V6PtGa (Pm-3)

This crystal was modelled from Mo6PtGa (Pm-3; itself a constructed crystal) by replacing Mo by V.

Method
r2SCAN: meta-GGA DFT (our DFT code), gave the structure
HSE06: hybrid DFT (our DFT code), relaxed for itself
PBEsol: plane-wave DFT (our DFT code), relaxed for itself
HISS+SOC: hybrid DFT (our DFT code), relaxed for itself

Computing times, on virtual CPUs of a shared AMD EPYC server
Method | k-points | One run
r2SCAN (our DFT code) | 7×7×7 | 20 s on 1 CPU
PBEsol (our DFT code) | 7×7×7 | 11 s on 1 CPU
r2SCAN+SOC (our DFT code) | 7×7×7 | 44 s on 1 CPU
OFR2 (VASP) | 7×7×7 | not given
HSE06 (our DFT code) | 6×6×6 | 39 s on 4 CPUs
HISS+SOC (our DFT code) | 6×6×6 | 3.2 min on 12 CPUs
One run is the wall time to compute the 8-atom cell from scratch, at fixed geometry with those k-points, plus any analysis of its bands, orbitals and charges, which differs between methods.

HSE06 tends to make a metal's bands too wide and its moments too large, so a GGA is often nearer to measurement. HISS+SOC tends to make a metal's bands too wide and its moments too large, so a GGA is often nearer to measurement. HISS is a doubly range-separated hybrid on PBE, with exact exchange only at middle range. The density of states is a broadened average over interpolated bands, and can be 20% or more from the value at the Fermi level itself.

Properties
Property | Method and value
Formation energy (eV/atom) | r2SCAN gives −0.377, HSE06 gives −0.401, PBEsol gives −0.351
Volume per atom (Å³) | r2SCAN gives 13.55, HSE06 gives 13.38, PBEsol gives 13.31, HISS+SOC gives 13.25
Bulk modulus (GPa) | PBEsol gives 214
Density of states at E_F (states/eV per atom) | r2SCAN gives 1.16, HSE06 gives 0.64, PBEsol gives 1.42, HISS+SOC gives 0.57
Shear modulus (GPa) | PBEsol gives 99
Debye temperature from elasticity (K) | PBEsol gives 467
Highest phonon at Γ (cm⁻¹) | HSE06 gives 332, PBEsol gives 273

It has no band gap in r2SCAN, and the states at the Fermi level are mainly V d. It has none in HSE06 or HISS+SOC either.

Stability
At 0 K, PBEsol in the program VASP finds no imaginary vibration at the zone centre.

Structure
data_V6PtGa
_symmetry_space_group_name_H-M 'Pm-3'
_symmetry_Int_Tables_number 200
_cell_length_a 4.769
_cell_length_b 4.769
_cell_length_c 4.769
_cell_angle_alpha 90
_cell_angle_beta 90
_cell_angle_gamma 90
loop_
_atom_site_label
_atom_site_fract_x
_atom_site_fract_y
_atom_site_fract_z
Ga1 0.5 0.5 0.5
V1 0 0.5 0.248
Pt1 0 0 0